Relaxed structures: Cmcm ZrSi2(010) on I4/mcm TlInTe2(110)

10 cells of ZrSi2(010) on 3 of TlInTe2(110), with [001] along [001]; the film is strained by −1.3% and −1.7% in the plane and +1.4% along its normal. The learned potential PET-MAD placed the film on the substrate, for up to three pairs of terminations. DFT then relaxed up to 6 Å on each side of the interface, with the rest of the substrate held and the rest of the film rigid, and the same atoms of each slab alone.

The interface (24 In, 80 Si, 48 Te, 24 Tl and 40 Zr atoms), relaxed in r2SCAN+rVV10:
216
Lattice="3.7156 6.2025 0 -17.3886 6.2025 0 0 0 51.84" pbc="T T F"
Tl -11.284 4.548 6.759
Tl -4.249 4.548 6.759
Tl -14.603 10.751 6.759
Te -2.554 1.542 7.141
Te -12.908 7.744 7.141
Te -5.873 7.744 7.141
In -1.634 3.055 9.318
In -13.912 6.257 9.305
In -6.878 6.257 9.305
In 0.157 6.257 9.305
In -11.988 9.258 9.318
In -4.953 9.258 9.318
Te -5.907 3.585 9.39
Te 1.128 3.585 9.39
Te -9.633 5.723 9.351
Te -2.598 5.723 9.351
Te -9.226 9.787 9.39
Te -12.952 11.925 9.351
Te -2.593 1.544 11.5
Te -12.947 7.747 11.5
Te -5.912 7.747 11.5
Tl 0.929 1.551 12.387
Tl -11.283 4.652 12.387
Tl -4.248 4.652 12.387
Tl 2.787 4.652 12.387
Tl -9.425 7.753 12.387
Tl -2.39 7.753 12.387
Te -7.765 4.652 13.228
Te -0.731 4.652 13.228
Te -11.085 10.854 13.228
Te -0.721 0.432 15.405
Te -4.456 2.669 15.405
In -8.694 3.101 15.405
In -1.66 3.101 15.405
In -13.871 6.202 15.405
In -6.837 6.202 15.405
In 0.198 6.202 15.405
Te -11.075 6.635 15.405
Te -4.04 6.634 15.405
Te -14.81 8.872 15.405
Te -7.775 8.872 15.405
In -12.014 9.304 15.405
Te -7.765 4.652 17.581
Te -0.731 4.652 17.581
Te -11.085 10.854 17.581
Tl 0.929 1.551 18.422
Tl -11.283 4.652 18.422
Tl -4.248 4.652 18.422
Tl 2.787 4.652 18.422
Tl -9.425 7.753 18.422
Tl -2.39 7.753 18.422
Te -2.588 1.551 19.263
Te -12.942 7.753 19.263
Te -5.908 7.753 19.263
In -8.694 3.101 21.439
In -1.66 3.101 21.439
Te -5.898 3.533 21.439
Te 1.137 3.533 21.439
Te -9.633 5.771 21.439
Te -2.598 5.77 21.439
In -13.871 6.202 21.439
In -6.837 6.202 21.439
In 0.198 6.202 21.439
In -12.014 9.304 21.439
Te -9.217 9.736 21.439
Te -12.952 11.973 21.439
Te -2.588 1.551 23.616
Te -12.942 7.753 23.616
Te -5.908 7.753 23.616
Tl 0.929 1.551 24.457
Tl -11.283 4.652 24.457
Tl -4.248 4.652 24.457
Tl 2.787 4.652 24.457
Tl -9.425 7.753 24.457
Tl -2.39 7.753 24.457
Te -11.098 10.85 25.211
Te -0.737 4.676 25.405
Te -7.869 4.334 25.527
In -6.085 6.203 27.087
Te -4.353 2.828 27.31
In -13.699 6.185 27.305
In 0.272 6.329 27.448
Te -7.654 8.898 27.376
In -12.055 9.309 27.358
Te -0.658 0.438 27.479
Te -10.951 6.721 27.489
Te -14.835 8.83 27.487
In -1.522 3.125 27.629
In -8.673 3.272 28.045
Te -10.974 10.868 29.524
Te -3.911 7.151 29.582
Te -0.379 4.781 29.793
Te -7.833 5.332 29.842
Tl -9.163 8.268 29.811
Tl -16.187 7.723 30.022
Tl -5.19 2.503 30.188
Zr -1.633 5.965 32.216
Zr -9.615 6.539 32.226
Zr 1.403 4.061 32.27
Zr -14.685 5.296 32.349
Zr -4.701 7.784 32.319
Zr -6.575 4.671 32.351
Zr -12.798 8.415 32.351
Zr -7.825 9.633 32.425
Zr -0.388 0.99 32.484
Zr -3.519 2.827 32.48
Si -12.149 5.936 32.814
Si 0.85 6.55 32.943
Si -13.48 10.887 32.882
Si -1.045 3.463 33.013
Si -9.082 4.049 33.005
Si -4.097 5.308 32.992
Si -7.169 7.171 33.002
Si -15.263 7.792 32.968
Si -10.327 9.018 32.967
Si -5.985 2.207 33.122
Si -0.073 5.006 34.525
Si -8.146 5.621 34.537
Si -16.235 6.226 34.543
Si -11.277 7.457 34.495
Si -14.346 9.341 34.524
Si -9.367 10.595 34.507
Si -1.94 1.882 34.604
Si -5.035 3.775 34.624
Si -3.206 6.839 34.596
Si -6.294 8.721 34.591
Zr 0.555 2.528 35.44
Zr -7.528 3.14 35.446
Zr -2.545 4.379 35.446
Zr -10.617 5.004 35.435
Zr 2.392 5.604 35.439
Zr -5.676 6.241 35.447
Zr -13.746 6.854 35.435
Zr -0.713 7.463 35.446
Zr -8.791 8.089 35.425
Zr -11.859 9.951 35.423
Si -0.384 0.964 37.596
Si -5.971 2.203 37.596
Si -3.49 2.824 37.596
Si -1.007 3.444 37.596
Si -9.077 4.064 37.596
Si 1.474 4.065 37.596
Si -6.596 4.685 37.596
Si -14.666 5.305 37.596
Si -4.113 5.304 37.596
Si -12.184 5.925 37.596
Si -1.632 5.926 37.596
Si -9.702 6.546 37.596
Si 0.85 6.545 37.596
Si -7.22 7.165 37.596
Si -15.29 7.785 37.596
Si -4.738 7.786 37.596
Si -12.808 8.407 37.596
Si -10.326 9.026 37.596
Si -7.844 9.647 37.596
Si -13.432 10.887 37.596
Zr -1.94 1.894 39.751
Zr -5.046 3.755 39.751
Zr -0.082 4.995 39.751
Zr -8.152 5.616 39.751
Zr -16.222 6.236 39.751
Zr -3.188 6.856 39.751
Zr -11.258 7.476 39.751
Zr -6.294 8.717 39.751
Zr -14.364 9.337 39.751
Zr -9.4 10.578 39.751
Si 0.542 2.515 40.578
Si -7.528 3.135 40.578
Si -2.564 4.375 40.578
Si -10.634 4.996 40.578
Si 2.4 5.616 40.578
Si -5.67 6.236 40.578
Si -13.74 6.856 40.578
Si -0.706 7.477 40.578
Si -8.776 8.097 40.578
Si -11.882 9.958 40.578
Si -0.385 0.963 42.135
Si -3.491 2.824 42.135
Si 1.473 4.064 42.135
Si -6.597 4.684 42.135
Si -14.667 5.304 42.135
Si -1.633 5.925 42.135
Si -9.703 6.545 42.135
Si -4.739 7.785 42.135
Si -12.809 8.406 42.135
Si -7.845 9.646 42.135
Zr -5.971 2.202 42.907
Zr -1.007 3.443 42.907
Zr -9.077 4.063 42.907
Zr -4.113 5.304 42.907
Zr -12.184 5.924 42.907
Zr 0.851 6.544 42.907
Zr -7.22 7.164 42.907
Zr -15.29 7.785 42.907
Zr -10.326 9.025 42.907
Zr -13.432 10.886 42.907
Si -1.928 1.89 45.1
Si 0.546 2.517 45.1
Si -7.524 3.137 45.1
Si -5.034 3.751 45.1
Si -2.56 4.378 45.1
Si -10.63 4.998 45.1
Si -0.07 4.991 45.1
Si -8.14 5.611 45.1
Si 2.404 5.618 45.1
Si -16.21 6.232 45.1
Si -5.666 6.239 45.1
Si -13.736 6.859 45.1
Si -3.176 6.852 45.1
Si -11.246 7.472 45.1
Si -0.702 7.479 45.1
Si -8.772 8.099 45.1
Si -6.282 8.713 45.1
Si -14.352 9.333 45.1
Si -11.878 9.96 45.1
Si -9.388 10.573 45.1

The strained slab of Cmcm ZrSi2(010) alone (80 Si and 40 Zr atoms), relaxed in r2SCAN+rVV10:
120
Lattice="3.7156 6.2025 0 -17.3886 6.2025 0 0 0 25.92" pbc="T T F"
Zr -0.392 0.954 6.574
Zr -3.498 2.814 6.578
Zr 1.465 4.054 6.58
Zr -6.608 4.676 6.573
Zr -14.677 5.296 6.58
Zr -1.64 5.915 6.573
Zr -9.71 6.536 6.58
Zr -4.749 7.778 6.579
Zr -12.819 8.397 6.574
Zr -7.853 9.635 6.574
Si -5.981 2.194 7.085
Si -1.017 3.434 7.097
Si -9.088 4.055 7.087
Si -4.124 5.296 7.071
Si -12.193 5.915 7.079
Si 0.841 6.535 7.079
Si -7.229 7.156 7.101
Si -15.3 7.776 7.088
Si -10.336 9.017 7.081
Si -13.443 10.878 7.091
Si -1.946 1.88 8.704
Si -5.052 3.749 8.698
Si -0.089 4.99 8.704
Si -8.158 5.602 8.708
Si -16.23 6.228 8.706
Si -3.194 6.842 8.698
Si -11.267 7.467 8.699
Si -6.301 8.71 8.708
Si -14.369 9.325 8.706
Si -9.405 10.567 8.7
Zr 0.535 2.506 9.611
Zr -7.533 3.122 9.61
Zr -2.57 4.364 9.611
Zr -10.641 4.987 9.611
Zr 2.394 5.604 9.611
Zr -5.677 6.227 9.611
Zr -13.746 6.845 9.611
Zr -0.714 7.468 9.611
Zr -8.783 8.085 9.61
Zr -11.888 9.948 9.611
Si -0.393 0.954 11.766
Si -5.981 2.194 11.765
Si -3.499 2.815 11.766
Si -1.016 3.434 11.765
Si -9.087 4.054 11.765
Si 1.465 4.055 11.766
Si -6.605 4.676 11.766
Si -14.675 5.296 11.766
Si -4.123 5.295 11.765
Si -12.193 5.915 11.765
Si -1.641 5.916 11.766
Si -9.711 6.536 11.766
Si 0.841 6.535 11.765
Si -7.229 7.156 11.765
Si -15.299 7.776 11.765
Si -4.747 7.777 11.766
Si -12.817 8.397 11.766
Si -10.335 9.016 11.765
Si -7.854 9.637 11.766
Si -13.441 10.877 11.765
Zr -1.949 1.885 13.921
Zr -5.055 3.745 13.921
Zr -0.091 4.986 13.921
Zr -8.161 5.606 13.921
Zr -16.231 6.226 13.921
Zr -3.197 6.847 13.921
Zr -11.267 7.467 13.921
Zr -6.303 8.707 13.921
Zr -14.373 9.328 13.921
Zr -9.409 10.568 13.921
Si 0.533 2.505 14.748
Si -7.537 3.125 14.748
Si -2.573 4.366 14.748
Si -10.643 4.986 14.748
Si 2.391 5.606 14.748
Si -5.679 6.227 14.748
Si -13.749 6.847 14.748
Si -0.715 7.467 14.748
Si -8.785 8.087 14.748
Si -11.891 9.948 14.748
Si -0.394 0.953 16.304
Si -3.5 2.814 16.304
Si 1.464 4.054 16.304
Si -6.606 4.675 16.304
Si -14.676 5.295 16.304
Si -1.642 5.915 16.304
Si -9.712 6.535 16.304
Si -4.748 7.776 16.304
Si -12.818 8.396 16.304
Si -7.855 9.637 16.304
Zr -5.98 2.193 17.076
Zr -1.016 3.433 17.076
Zr -9.087 4.054 17.076
Zr -4.123 5.294 17.076
Zr -12.193 5.914 17.076
Zr 0.841 6.535 17.076
Zr -7.229 7.155 17.076
Zr -15.299 7.775 17.076
Zr -10.335 9.016 17.076
Zr -13.441 10.876 17.076
Si -1.937 1.88 19.27
Si 0.537 2.507 19.269
Si -7.533 3.128 19.269
Si -5.043 3.741 19.27
Si -2.569 4.368 19.269
Si -10.639 4.988 19.269
Si -0.079 4.982 19.27
Si -8.149 5.602 19.27
Si 2.395 5.609 19.269
Si -16.219 6.222 19.27
Si -5.675 6.229 19.269
Si -13.745 6.849 19.269
Si -3.185 6.842 19.27
Si -11.255 7.463 19.27
Si -0.711 7.469 19.269
Si -8.781 8.09 19.269
Si -6.291 8.703 19.27
Si -14.361 9.323 19.27
Si -11.887 9.95 19.269
Si -9.397 10.564 19.27

The interface (24 In, 80 Si, 48 Te, 24 Tl and 40 Zr atoms), relaxed in r2SCAN+rVV10:
216
Lattice="3.7156 6.2025 0 -17.3886 6.2025 0 0 0 51.84" pbc="T T F"
Tl -11.284 4.548 6.588
Tl -4.249 4.548 6.588
Tl -14.603 10.751 6.588
Te -2.554 1.542 6.97
Te -12.908 7.744 6.97
Te -5.873 7.744 6.97
In -1.634 3.055 9.147
In -13.912 6.257 9.134
In -6.878 6.257 9.134
In 0.157 6.257 9.134
In -11.988 9.258 9.147
In -4.953 9.258 9.147
Te -5.907 3.585 9.22
Te 1.128 3.585 9.22
Te -9.633 5.723 9.18
Te -2.598 5.723 9.18
Te -9.226 9.787 9.22
Te -12.952 11.925 9.18
Te -2.593 1.544 11.329
Te -12.947 7.747 11.329
Te -5.912 7.747 11.329
Tl 0.929 1.551 12.216
Tl -11.283 4.652 12.216
Tl -4.248 4.652 12.216
Tl 2.787 4.652 12.216
Tl -9.425 7.753 12.216
Tl -2.39 7.753 12.216
Te -7.765 4.652 13.057
Te -0.731 4.652 13.057
Te -11.085 10.854 13.057
Te -0.721 0.432 15.234
Te -4.456 2.669 15.234
In -8.694 3.101 15.234
In -1.66 3.101 15.234
In -13.871 6.202 15.234
In -6.837 6.202 15.234
In 0.198 6.202 15.234
Te -11.075 6.635 15.234
Te -4.04 6.634 15.234
Te -14.81 8.872 15.234
Te -7.775 8.872 15.234
In -12.014 9.304 15.234
Te -7.765 4.652 17.41
Te -0.731 4.652 17.41
Te -11.085 10.854 17.41
Tl 0.929 1.551 18.251
Tl -11.283 4.652 18.251
Tl -4.248 4.652 18.251
Tl 2.787 4.652 18.251
Tl -9.425 7.753 18.251
Tl -2.39 7.753 18.251
Te -2.588 1.551 19.092
Te -12.942 7.753 19.092
Te -5.908 7.753 19.092
In -8.694 3.101 21.268
In -1.66 3.101 21.268
Te -5.898 3.533 21.268
Te 1.137 3.533 21.268
Te -9.633 5.771 21.268
Te -2.598 5.77 21.268
In -13.871 6.202 21.268
In -6.837 6.202 21.268
In 0.198 6.202 21.268
In -12.014 9.304 21.268
Te -9.217 9.736 21.268
Te -12.952 11.973 21.268
Te -2.588 1.551 23.445
Te -12.942 7.753 23.445
Te -5.908 7.753 23.445
Tl 0.929 1.551 24.286
Tl -11.283 4.652 24.286
Tl -4.248 4.652 24.286
Tl 2.787 4.652 24.286
Tl -9.425 7.753 24.286
Tl -2.39 7.753 24.286
Te -11.106 10.847 25.056
Te -7.762 4.618 25.167
Te -0.732 4.653 25.193
In -13.845 6.295 27.101
Te -11.065 6.633 27.202
In -12.059 9.293 27.204
Te -4.485 2.692 27.349
Te -4 6.565 27.314
Te -14.841 8.927 27.271
In -5.003 9.233 27.308
Te -0.699 0.468 27.363
In -1.69 3.137 27.39
In -6.784 6.116 27.362
In 0.209 6.216 27.364
Te -7.793 8.77 27.363
Te -10.882 10.81 29.298
Te -7.933 4.679 29.598
Te -0.581 4.573 29.665
Tl -16.256 7.542 29.849
Tl -2.41 7.736 29.805
Tl -9.611 7.759 29.861
Si -11.187 10.813 31.937
Si -6.83 4.015 32.011
Si -1.852 5.203 32.02
Si -13.041 7.711 32.147
Si -3.717 2.141 32.221
Si -4.966 7.076 32.223
Si -0.628 0.253 32.314
Si -8.06 8.961 32.352
Si 1.248 3.376 32.547
Si -9.938 5.838 32.55
Zr -4.341 4.607 32.845
Zr -2.484 7.71 32.829
Zr -1.256 2.749 32.913
Zr -9.287 3.353 32.894
Zr -12.442 5.235 32.883
Zr 0.602 5.861 32.892
Zr -7.429 6.464 32.919
Zr -15.514 7.081 32.879
Zr -10.568 8.339 32.878
Zr -13.64 10.185 32.881
Si -2.172 1.196 35.029
Si 0.316 1.816 35.042
Si -5.273 3.067 35.013
Si -2.797 3.675 35.017
Si -10.859 4.293 35.034
Si -0.313 4.3 35.042
Si -8.376 4.914 35.043
Si 2.169 4.923 35.034
Si -5.889 5.539 35.018
Si -3.413 6.147 35.012
Si -13.974 6.156 35.02
Si -11.489 6.774 35.033
Si -0.938 6.785 35.016
Si -9.004 7.398 35.044
Si -6.515 8.019 35.032
Si -14.587 8.645 35.035
Si -4.031 8.632 35.016
Si -12.107 9.261 35.017
Si -9.63 9.882 35.03
Si -12.734 11.735 35.029
Zr -0.614 0.265 37.198
Zr -3.72 2.126 37.198
Zr 1.244 3.366 37.198
Zr -6.826 3.987 37.198
Zr -1.862 5.227 37.198
Zr -9.932 5.847 37.198
Zr -4.968 7.088 37.198
Zr -13.039 7.708 37.198
Zr -8.075 8.948 37.198
Zr -11.181 10.809 37.198
Si -1.238 2.746 38.025
Si -9.308 3.367 38.025
Si -4.344 4.607 38.025
Si -12.414 5.227 38.025
Si 0.62 5.848 38.025
Si -7.45 6.468 38.025
Si -15.52 7.088 38.025
Si -2.486 7.708 38.025
Si -10.556 8.329 38.025
Si -13.663 10.189 38.025
Si -2.165 1.194 39.568
Si -5.271 3.055 39.568
Si -0.307 4.296 39.568
Si -8.377 4.916 39.568
Si -3.414 6.156 39.568
Si -11.484 6.777 39.568
Si -6.52 8.017 39.568
Si -14.59 8.637 39.568
Si -9.626 9.878 39.568
Si -12.732 11.739 39.568
Zr 0.317 1.816 40.396
Zr -2.789 3.677 40.396
Zr -10.859 4.297 40.396
Zr 2.175 4.917 40.396
Zr -5.895 5.537 40.396
Zr -13.965 6.158 40.396
Zr -0.931 6.778 40.396
Zr -9.001 7.398 40.396
Zr -4.037 8.639 40.396
Zr -12.107 9.259 40.396
Si -0.611 0.266 42.548
Si -3.717 2.126 42.548
Si -1.234 2.747 42.549
Si -9.304 3.367 42.549
Si 1.247 3.367 42.548
Si -6.823 3.987 42.548
Si -4.34 4.607 42.549
Si -12.411 5.228 42.549
Si -1.859 5.228 42.548
Si -9.929 5.848 42.548
Si 0.624 5.848 42.549
Si -7.447 6.468 42.549
Si -15.517 7.088 42.549
Si -4.965 7.088 42.548
Si -13.035 7.709 42.548
Si -2.483 7.708 42.549
Si -10.553 8.329 42.549
Si -8.071 8.949 42.548
Si -13.659 10.19 42.549
Si -11.178 10.81 42.548
Zr -2.167 1.194 44.671
Zr -5.274 3.055 44.671
Zr -0.31 4.295 44.671
Zr -8.38 4.915 44.671
Zr -3.416 6.156 44.671
Zr -11.486 6.776 44.671
Zr -6.522 8.017 44.671
Zr -14.592 8.637 44.671
Zr -9.628 9.877 44.671
Zr -12.734 11.738 44.671
Si 0.313 1.814 45.32
Si -2.793 3.674 45.32
Si -10.863 4.295 45.32
Si 2.171 4.915 45.32
Si -5.899 5.535 45.32
Si -13.969 6.155 45.32
Si -0.935 6.776 45.32
Si -9.005 7.396 45.32
Si -4.041 8.636 45.32
Si -12.111 9.257 45.32

The strained slab of Cmcm ZrSi2(010) alone (80 Si and 40 Zr atoms), relaxed in r2SCAN+rVV10:
120
Lattice="3.7156 6.2025 0 -17.3886 6.2025 0 0 0 26.88" pbc="T T F"
Si -0.616 0.252 6.963
Si -3.722 2.113 6.963
Si 1.242 3.353 6.963
Si -6.829 3.973 6.963
Si -1.865 5.214 6.963
Si -9.935 5.834 6.963
Si -4.971 7.075 6.963
Si -13.041 7.695 6.963
Si -8.077 8.935 6.963
Si -11.183 10.796 6.963
Zr -1.24 2.733 7.526
Zr -9.31 3.353 7.526
Zr -4.347 4.594 7.526
Zr -12.417 5.214 7.526
Zr 0.617 5.834 7.526
Zr -7.453 6.455 7.526
Zr -15.523 7.075 7.526
Zr -2.489 7.695 7.526
Zr -10.559 8.315 7.526
Zr -13.665 10.176 7.526
Si -2.169 1.183 9.674
Si 0.313 1.803 9.675
Si -5.275 3.043 9.674
Si -2.793 3.664 9.675
Si -10.863 4.284 9.675
Si -0.311 4.284 9.674
Si -8.381 4.904 9.674
Si 2.171 4.905 9.675
Si -5.899 5.525 9.675
Si -13.969 6.145 9.675
Si -3.417 6.145 9.674
Si -11.487 6.765 9.674
Si -0.935 6.765 9.675
Si -9.005 7.386 9.675
Si -6.523 8.005 9.674
Si -14.594 8.626 9.674
Si -4.041 8.626 9.675
Si -12.111 9.246 9.675
Si -9.63 9.866 9.674
Si -12.736 11.727 9.674
Zr -0.615 0.253 11.841
Zr -3.721 2.114 11.841
Zr 1.242 3.354 11.841
Zr -6.828 3.975 11.841
Zr -1.864 5.215 11.841
Zr -9.934 5.835 11.841
Zr -4.97 7.076 11.841
Zr -13.04 7.696 11.841
Zr -8.076 8.937 11.841
Zr -11.182 10.797 11.841
Si -1.239 2.735 12.668
Si -9.309 3.355 12.668
Si -4.346 4.595 12.668
Si -12.416 5.215 12.668
Si 0.618 5.836 12.668
Si -7.452 6.456 12.668
Si -15.522 7.076 12.668
Si -2.488 7.696 12.668
Si -10.558 8.317 12.668
Si -13.664 10.178 12.668
Si -2.167 1.183 14.21
Si -5.273 3.043 14.21
Si -0.309 4.284 14.21
Si -8.379 4.904 14.21
Si -3.415 6.145 14.21
Si -11.485 6.765 14.21
Si -6.521 8.005 14.21
Si -14.591 8.626 14.21
Si -9.627 9.866 14.21
Si -12.733 11.727 14.21
Zr 0.316 1.804 15.039
Zr -2.79 3.665 15.039
Zr -10.861 4.285 15.039
Zr 2.174 4.905 15.039
Zr -5.897 5.526 15.039
Zr -13.967 6.146 15.039
Zr -0.933 6.766 15.039
Zr -9.003 7.386 15.039
Zr -4.039 8.627 15.039
Zr -12.109 9.247 15.039
Si -0.612 0.254 17.191
Si -3.718 2.115 17.191
Si -1.236 2.735 17.192
Si -9.306 3.355 17.192
Si 1.246 3.355 17.191
Si -6.824 3.975 17.191
Si -4.342 4.596 17.192
Si -12.412 5.216 17.192
Si -1.861 5.216 17.191
Si -9.931 5.836 17.191
Si 0.622 5.836 17.192
Si -7.448 6.456 17.192
Si -15.518 7.077 17.192
Si -4.967 7.077 17.191
Si -13.037 7.697 17.191
Si -2.484 7.697 17.192
Si -10.554 8.317 17.192
Si -8.073 8.937 17.191
Si -13.66 10.178 17.192
Si -11.179 10.798 17.191
Zr -2.169 1.182 19.314
Zr -5.275 3.043 19.314
Zr -0.311 4.284 19.314
Zr -8.381 4.904 19.314
Zr -3.417 6.144 19.314
Zr -11.487 6.764 19.314
Zr -6.523 8.005 19.314
Zr -14.594 8.625 19.314
Zr -9.63 9.866 19.314
Zr -12.736 11.726 19.314
Si 0.312 1.802 19.963
Si -2.794 3.662 19.963
Si -10.864 4.283 19.963
Si 2.17 4.903 19.963
Si -5.901 5.523 19.963
Si -13.971 6.144 19.963
Si -0.937 6.764 19.963
Si -9.007 7.384 19.963
Si -4.043 8.624 19.963
Si -12.113 9.245 19.963

The interface (24 In, 80 Si, 48 Te, 24 Tl and 40 Zr atoms), relaxed in r2SCAN+rVV10:
216
Lattice="3.7156 6.2025 0 -17.3886 6.2025 0 0 0 51.84" pbc="T T F"
Tl -11.284 4.548 6.614
Tl -4.249 4.548 6.614
Tl -14.603 10.751 6.614
Te -2.554 1.542 6.996
Te -12.908 7.744 6.996
Te -5.873 7.744 6.996
In -1.634 3.055 9.173
Te -5.907 3.585 9.245
Te 1.128 3.585 9.245
Te -9.633 5.723 9.206
Te -2.598 5.723 9.206
In -13.912 6.257 9.16
In -6.878 6.257 9.16
In 0.157 6.257 9.16
In -11.988 9.258 9.173
In -4.953 9.258 9.173
Te -9.226 9.787 9.245
Te -12.952 11.925 9.206
Te -2.593 1.544 11.355
Te -12.947 7.747 11.355
Te -5.912 7.747 11.355
Tl 0.929 1.551 12.242
Tl -11.283 4.652 12.242
Tl -4.248 4.652 12.242
Tl 2.787 4.652 12.242
Tl -9.425 7.753 12.242
Tl -2.39 7.753 12.242
Te -7.765 4.652 13.083
Te -0.731 4.652 13.083
Te -11.085 10.854 13.083
Te -0.721 0.432 15.26
Te -4.456 2.669 15.26
In -8.694 3.101 15.26
In -1.66 3.101 15.26
In -13.871 6.202 15.26
In -6.837 6.202 15.26
In 0.198 6.202 15.26
Te -11.075 6.635 15.26
Te -4.04 6.634 15.26
Te -14.81 8.872 15.26
Te -7.775 8.872 15.26
In -12.014 9.304 15.26
Te -7.765 4.652 17.436
Te -0.731 4.652 17.436
Te -11.085 10.854 17.436
Tl 0.929 1.551 18.277
Tl -11.283 4.652 18.277
Tl -4.248 4.652 18.277
Tl 2.787 4.652 18.277
Tl -9.425 7.753 18.277
Tl -2.39 7.753 18.277
Te -2.588 1.551 19.118
Te -12.942 7.753 19.118
Te -5.908 7.753 19.118
In -8.694 3.101 21.294
In -1.66 3.101 21.294
Te -5.898 3.533 21.294
Te 1.137 3.533 21.294
Te -9.633 5.771 21.294
Te -2.598 5.77 21.294
In -13.871 6.202 21.294
In -6.837 6.202 21.294
In 0.198 6.202 21.294
In -12.014 9.304 21.294
Te -9.217 9.736 21.294
Te -12.952 11.973 21.294
Te -2.588 1.551 23.471
Te -12.942 7.753 23.471
Te -5.908 7.753 23.471
Tl 0.929 1.551 24.312
Tl -11.283 4.652 24.312
Tl -4.248 4.652 24.312
Tl 2.787 4.652 24.312
Tl -9.425 7.753 24.312
Tl -2.39 7.753 24.312
Te -0.728 4.658 25.141
Te -11.085 10.843 25.141
Te -7.752 4.653 25.419
Te -4.454 2.633 27.198
Te -11.064 6.67 27.202
Te -0.732 0.427 27.292
In -1.693 3.098 27.291
In -13.822 6.215 27.271
Te -14.788 8.883 27.3
In 0.205 6.151 27.366
Te -7.78 8.871 27.44
In -12.007 9.354 27.375
In -6.79 6.242 27.537
Te -4.02 6.582 27.477
In -5.017 9.198 27.459
Te -0.765 4.571 29.531
Te -11.027 10.957 29.525
Te -7.875 4.651 29.732
Tl -16.449 7.736 29.813
Tl -9.668 7.73 30.013
Tl -2.141 7.832 29.993
Si -7.636 4.61 32.377
Si -2.116 3.243 32.545
Si -13.244 5.938 32.544
Si -12.18 11.452 32.544
Si -1.558 0.879 32.63
Si -4.438 2.699 32.598
Si -10.245 3.883 32.557
Si 0.506 3.929 32.559
Si -5.148 5.293 32.556
Si -2.812 5.878 32.595
Si -10.924 6.486 32.598
Si -0.208 6.526 32.573
Si -8.235 7.166 32.624
Si -5.839 7.706 32.637
Si -3.439 8.232 32.642
Si -13.826 8.294 32.628
Si -11.465 8.864 32.581
Si -8.855 9.518 32.597
Si -14.53 10.791 32.555
Si -16.381 7.687 32.659
Zr -6.106 3.66 34.686
Zr -1.177 4.893 34.687
Zr -9.258 5.513 34.663
Zr -10.489 10.494 34.687
Zr -15.42 9.237 34.83
Zr -13.638 12.349 34.832
Zr -3.029 1.793 34.872
Zr -4.296 6.758 34.856
Zr -12.347 7.387 34.87
Zr -7.373 8.625 34.862
Si -0.541 2.435 35.566
Si -3.644 4.281 35.574
Si -11.728 4.901 35.569
Si 1.289 5.508 35.575
Si -6.778 6.124 35.577
Si -14.839 6.748 35.566
Si -1.8 7.375 35.562
Si -9.862 8.005 35.558
Si -4.884 9.258 35.574
Si -12.955 9.875 35.575
Si -1.477 0.869 37.127
Si -4.583 2.73 37.127
Si 0.381 3.97 37.127
Si -7.689 4.59 37.127
Si -2.725 5.831 37.127
Si -10.795 6.451 37.127
Si -5.831 7.691 37.127
Si -13.902 8.312 37.127
Si -8.938 9.552 37.127
Si -12.044 11.413 37.127
Zr -2.101 3.351 37.955
Zr -10.171 3.971 37.955
Zr -5.207 5.212 37.955
Zr -13.277 5.832 37.955
Zr -0.243 6.452 37.955
Zr -8.313 7.073 37.955
Zr -16.383 7.693 37.955
Zr -3.349 8.313 37.955
Zr -11.419 8.933 37.955
Zr -14.525 10.794 37.955
Si -3.029 1.8 40.109
Si -0.546 2.419 40.109
Si -6.135 3.661 40.109
Si -3.652 4.28 40.109
Si -11.723 4.9 40.109
Si -1.171 4.901 40.109
Si -9.241 5.521 40.109
Si 1.311 5.521 40.109
Si -6.759 6.141 40.109
Si -14.829 6.761 40.109
Si -4.277 6.762 40.109
Si -12.347 7.382 40.109
Si -1.795 7.381 40.109
Si -9.865 8.002 40.109
Si -7.383 8.623 40.109
Si -15.454 9.243 40.109
Si -4.901 9.242 40.109
Si -12.971 9.862 40.109
Si -10.49 10.483 40.109
Si -13.596 12.344 40.109
Zr -1.478 0.869 42.235
Zr -4.584 2.729 42.235
Zr 0.38 3.97 42.235
Zr -7.69 4.59 42.235
Zr -2.726 5.831 42.235
Zr -10.796 6.451 42.235
Zr -5.832 7.691 42.235
Zr -13.902 8.312 42.235
Zr -8.938 9.552 42.235
Zr -12.044 11.413 42.235
Si -2.102 3.35 43.168
Si -10.172 3.971 43.168
Si -5.208 5.211 43.168
Si -13.278 5.831 43.168
Si -0.244 6.452 43.168
Si -8.314 7.072 43.168
Si -16.384 7.692 43.168
Si -3.35 8.312 43.168
Si -11.421 8.933 43.168
Si -14.527 10.793 43.168
Si -3.03 1.802 44.861
Si -6.137 3.662 44.861
Si -1.173 4.903 44.861
Si -9.243 5.523 44.861
Si -4.279 6.764 44.861
Si -12.349 7.384 44.861
Si -7.385 8.624 44.861
Si -15.455 9.245 44.861
Si -10.491 10.485 44.861
Si -13.597 12.346 44.861
Zr -0.55 2.421 45.219
Zr -3.656 4.282 45.219
Zr -11.726 4.902 45.219
Zr 1.308 5.522 45.219
Zr -6.762 6.143 45.219
Zr -14.832 6.763 45.219
Zr -1.798 7.383 45.219
Zr -9.868 8.003 45.219
Zr -4.904 9.244 45.219
Zr -12.974 9.864 45.219
